Relaxed structures: Pm-3m YPd3(100) on I-4 Cu2ZnGeTe4(001)

4 cells of YPd3(100) on 2 of Cu2ZnGeTe4(001), with [001] along [110]; the film is strained by +3.8% and +3.8% in the plane and −4.0% along its normal. The learned potential PET-MAD placed the film on the substrate, for up to three pairs of terminations. DFT then relaxed up to 6 Å on each side of the interface, with the rest of the substrate held and the rest of the film rigid, and the same atoms of each slab alone.

The interface (16 Cu, 8 Ge, 36 Pd, 32 Te, 12 Y and 8 Zn atoms), relaxed in r2SCAN+rVV10:
112
Lattice="5.9938 5.9938 0 -5.9938 5.9938 0 0 0 46.08" pbc="T T F"
Ge 1.368 9.97 6.577
Te 1.425 7.291 6.687
Te 1.09 2.091 6.902
Te -1.075 3.926 6.913
Te -1.348 10.322 6.887
Cu 3.636 6.529 7.699
Cu 2.914 8.94 8.321
Zn 0.06 0.183 8.39
Cu 2.967 3.017 8.397
Zn -0.08 5.886 8.408
Te -1.522 7.536 9.857
Te 1.458 10.464 9.865
Te -1.576 1.617 9.986
Te 1.525 4.445 9.951
Cu 0 2.997 11.428
Ge -2.997 5.994 11.428
Ge 2.997 5.994 11.428
Cu 0 8.991 11.428
Te 1.432 1.493 12.935
Te -1.432 4.501 12.935
Te 1.432 7.486 12.935
Te -1.432 10.495 12.935
Cu 0 0 14.41
Zn -2.997 2.997 14.41
Zn 2.997 2.997 14.41
Cu 0 5.994 14.41
Te -4.501 4.562 15.885
Te 1.493 4.562 15.885
Te -1.493 7.426 15.885
Te 4.501 7.426 15.885
Ge 0 2.997 17.393
Cu -2.997 5.994 17.393
Cu 2.997 5.994 17.393
Ge 0 8.991 17.393
Te -1.565 4.489 18.9
Te 4.429 4.489 18.9
Te -4.429 7.498 18.9
Te 1.565 7.498 18.9
Zn 0 0 20.375
Cu -2.997 2.997 20.375
Cu 2.997 2.997 20.375
Zn 0 5.994 20.375
Te -1.504 1.565 21.85
Te 1.504 4.429 21.85
Te -1.504 7.559 21.85
Te 1.504 10.423 21.85
Cu 0 2.997 23.358
Ge -2.997 5.994 23.358
Ge 2.997 5.994 23.358
Cu 0 8.991 23.358
Te -1.381 10.52 24.829
Te 1.419 1.505 24.874
Te -1.392 4.491 24.936
Te 1.336 7.421 24.865
Zn 2.932 8.901 26.216
Zn -2.961 9.018 26.216
Cu -5.982 5.993 26.346
Cu 0.013 5.985 26.555
Te -1.455 1.502 27.795
Cu -1.527 4.465 27.753
Te 1.491 10.491 27.791
Te 1.705 4.554 27.881
Te -1.393 7.713 27.867
Pd 2.661 6.487 29.393
Pd 0.518 8.64 29.407
Pd -0.64 11.336 29.415
Pd -0.07 3.191 29.456
Pd -2.792 5.913 29.46
Pd -0.012 5.971 29.718
Pd -3.119 8.844 29.723
Pd -2.828 3.143 29.775
Ge -4.903 7.072 29.795
Y 1.549 4.587 31.622
Y -1.391 7.521 31.626
Y 4.497 7.452 31.594
Y 1.477 10.477 31.59
Pd -1.437 4.539 31.717
Pd 1.551 7.526 31.728
Pd -1.519 10.45 31.773
Pd -4.43 7.54 32.04
Pd -2.951 3.026 33.608
Pd -0.012 3.062 33.63
Pd -2.914 5.964 33.632
Pd 0.052 6.027 33.637
Pd 3.034 6.032 33.642
Pd 0.058 9.01 33.641
Pd -0.006 11.963 33.623
Pd -2.913 9.056 33.671
Y -1.456 1.522 35.569
Y -4.453 4.519 35.569
Pd -1.454 4.521 35.584
Y 1.541 4.519 35.569
Pd -4.451 7.517 35.584
Y -1.456 7.516 35.569
Pd 1.542 7.517 35.584
Pd -1.454 10.514 35.584
Pd -2.953 3.023 37.564
Pd 0.044 3.022 37.565
Pd -5.95 6.02 37.564
Pd -2.952 6.018 37.565
Pd 0.044 6.02 37.564
Pd 3.041 6.018 37.565
Pd -2.953 9.017 37.564
Pd 0.044 9.015 37.565
Pd -1.455 4.521 39.307
Pd -4.452 7.517 39.307
Pd 1.542 7.517 39.307
Pd -1.455 10.514 39.307
Y -1.453 1.527 39.545
Y -4.449 4.524 39.545
Y 1.544 4.524 39.545
Y -1.453 7.521 39.545

The strained slab of Pm-3m YPd3(100) alone (36 Pd and 12 Y atoms), relaxed in r2SCAN+rVV10:
48
Lattice="5.9938 5.9938 0 -5.9938 5.9938 0 0 0 23.04" pbc="T T F"
Pd -2.938 3.049 6.664
Pd 0.057 3.047 6.664
Pd -5.935 6.046 6.664
Pd -2.94 6.044 6.664
Pd 0.059 6.046 6.664
Pd 3.054 6.044 6.664
Pd -2.938 9.043 6.664
Pd 0.057 9.041 6.664
Y -1.441 1.548 8.494
Y -4.438 4.545 8.494
Pd -1.441 4.546 8.547
Y 1.556 4.545 8.494
Pd -4.438 7.543 8.547
Y -1.441 7.541 8.494
Pd 1.556 7.543 8.547
Pd -1.441 10.54 8.547
Pd -2.938 3.048 10.488
Pd 0.057 3.046 10.488
Pd -5.935 6.045 10.488
Pd -2.94 6.043 10.488
Pd 0.059 6.045 10.488
Pd 3.054 6.043 10.488
Pd -2.938 9.041 10.488
Pd 0.057 9.04 10.488
Y -1.441 1.546 12.401
Y -4.438 4.543 12.401
Pd -1.439 4.544 12.416
Y 1.556 4.543 12.401
Pd -4.436 7.541 12.416
Y -1.441 7.54 12.401
Pd 1.558 7.541 12.416
Pd -1.439 10.538 12.416
Pd -2.938 3.046 14.396
Pd 0.06 3.045 14.396
Pd -5.934 6.043 14.396
Pd -2.937 6.042 14.396
Pd 0.059 6.043 14.396
Pd 3.057 6.042 14.396
Pd -2.938 9.04 14.396
Pd 0.06 9.039 14.396
Pd -1.439 4.544 16.139
Pd -4.436 7.541 16.139
Pd 1.558 7.541 16.139
Pd -1.439 10.538 16.139
Y -1.437 1.551 16.376
Y -4.434 4.548 16.376
Y 1.56 4.548 16.376
Y -1.437 7.545 16.376

The interface (16 Cu, 8 Ge, 36 Pd, 32 Te, 12 Y and 8 Zn atoms), relaxed in r2SCAN+rVV10:
112
Lattice="5.9938 5.9938 0 -5.9938 5.9938 0 0 0 48" pbc="T T F"
Ge 1.368 9.97 7.335
Te 1.425 7.291 7.445
Te -1.348 10.322 7.644
Te 1.09 2.091 7.66
Te -1.075 3.926 7.671
Cu 3.636 6.529 8.456
Zn 0.06 0.183 9.147
Cu 2.914 8.94 9.078
Cu 2.967 3.017 9.155
Zn -0.08 5.886 9.165
Te -1.522 7.536 10.614
Te 1.458 10.464 10.622
Te -1.576 1.617 10.743
Te 1.525 4.445 10.709
Cu 0 2.997 12.185
Ge -2.997 5.994 12.185
Ge 2.997 5.994 12.185
Cu 0 8.991 12.185
Te 1.432 1.493 13.693
Te -1.432 4.501 13.693
Te 1.432 7.486 13.693
Te -1.432 10.495 13.693
Cu 0 0 15.168
Zn -2.997 2.997 15.168
Zn 2.997 2.997 15.168
Cu 0 5.994 15.168
Te -4.501 4.562 16.643
Te 1.493 4.562 16.643
Te -1.493 7.426 16.643
Te 4.501 7.426 16.643
Ge 0 2.997 18.151
Cu -2.997 5.994 18.151
Cu 2.997 5.994 18.151
Ge 0 8.991 18.151
Te -1.565 4.489 19.658
Te 4.429 4.489 19.658
Te -4.429 7.498 19.658
Te 1.565 7.498 19.658
Zn 0 0 21.133
Cu -2.997 2.997 21.133
Cu 2.997 2.997 21.133
Zn 0 5.994 21.133
Te -1.504 1.565 22.608
Te 1.504 4.429 22.608
Te -1.504 7.559 22.608
Te 1.504 10.423 22.608
Cu 0 2.997 24.115
Ge -2.997 5.994 24.115
Ge 2.997 5.994 24.115
Cu 0 8.991 24.115
Te -1.503 4.421 25.622
Te 1.295 7.377 25.625
Te -1.327 10.553 25.61
Te 1.437 1.526 25.667
Zn -2.906 9.022 27.004
Zn 2.878 8.854 27.059
Cu -5.869 5.979 27.214
Cu -0.144 5.859 27.276
Te 2.016 4.897 28.644
Te 4.543 7.43 28.626
Te -1.214 7.853 28.686
Te 1.501 10.417 28.737
Cu -2.269 5.602 28.839
Ge -0.465 3.995 29.033
Y 0.917 1.036 30.921
Y 0.942 7.047 30.972
Pd 0.889 4.024 31.085
Y 3.96 4.031 31.058
Pd -2.112 7.016 31.124
Pd 3.903 7.034 31.159
Y -2.256 4.002 31.253
Pd 0.872 10.021 31.272
Pd 2.396 2.543 32.934
Pd 2.396 5.518 32.946
Pd -0.53 2.539 32.967
Pd -3.614 5.629 33.014
Pd -0.566 5.552 32.958
Pd 5.405 5.582 32.979
Pd 2.357 8.435 33.044
Pd -0.6 8.482 32.991
Y 3.903 4.038 34.941
Pd 0.912 10.034 34.93
Y 0.896 1.061 34.969
Y -2.079 4.035 34.956
Pd 0.914 4.036 34.955
Pd -2.094 7.034 34.957
Y 0.895 7 34.978
Pd 3.912 7.036 34.955
Pd -0.593 2.535 36.862
Pd 2.404 2.535 36.862
Pd -3.59 5.532 36.862
Pd -0.593 5.532 36.862
Pd 2.404 5.532 36.862
Pd 5.401 5.532 36.862
Pd -0.593 8.529 36.862
Pd 2.404 8.529 36.862
Pd 0.906 4.034 38.804
Pd -2.091 7.031 38.804
Pd 3.903 7.031 38.804
Pd 0.906 10.028 38.804
Y 0.908 1.038 38.856
Y -2.089 4.035 38.856
Y 3.905 4.035 38.856
Y 0.908 7.032 38.856
Pd -0.591 2.537 40.686
Pd 2.405 2.537 40.686
Pd -3.588 5.534 40.686
Pd -0.592 5.534 40.686
Pd 2.406 5.534 40.686
Pd 5.402 5.534 40.686
Pd -0.591 8.531 40.686
Pd 2.405 8.531 40.686

The strained slab of Pm-3m YPd3(100) alone (36 Pd and 12 Y atoms), relaxed in r2SCAN+rVV10:
48
Lattice="5.9938 5.9938 0 -5.9938 5.9938 0 0 0 23.04" pbc="T T F"
Y 0.889 1.018 6.745
Y -2.108 4.014 6.745
Y 3.886 4.014 6.745
Y 0.889 7.011 6.745
Pd 0.888 4.013 6.919
Pd -2.109 7.01 6.919
Pd 3.885 7.01 6.919
Pd 0.888 10.007 6.919
Pd -0.611 2.515 8.661
Pd 2.386 2.515 8.661
Pd -3.608 5.512 8.661
Pd -0.61 5.512 8.661
Pd 2.386 5.512 8.661
Pd 5.383 5.512 8.661
Pd -0.611 8.509 8.661
Pd 2.386 8.509 8.661
Y 0.888 1.016 10.638
Y -2.109 4.013 10.638
Pd 0.888 4.013 10.633
Y 3.885 4.013 10.638
Pd -2.109 7.01 10.633
Y 0.888 7.01 10.638
Pd 3.885 7.01 10.633
Pd 0.888 10.007 10.633
Pd -0.611 2.515 12.549
Pd 2.386 2.515 12.549
Pd -3.608 5.512 12.549
Pd -0.611 5.512 12.549
Pd 2.386 5.512 12.549
Pd 5.383 5.512 12.549
Pd -0.611 8.509 12.549
Pd 2.386 8.508 12.549
Y 0.89 1.017 14.542
Y -2.107 4.014 14.542
Pd 0.888 4.014 14.49
Y 3.887 4.014 14.542
Pd -2.109 7.011 14.49
Y 0.89 7.011 14.542
Pd 3.885 7.011 14.49
Pd 0.888 10.008 14.49
Pd -0.609 2.517 16.373
Pd 2.387 2.517 16.372
Pd -3.606 5.514 16.373
Pd -0.61 5.513 16.372
Pd 2.388 5.514 16.373
Pd 5.384 5.513 16.372
Pd -0.609 8.511 16.373
Pd 2.387 8.51 16.372
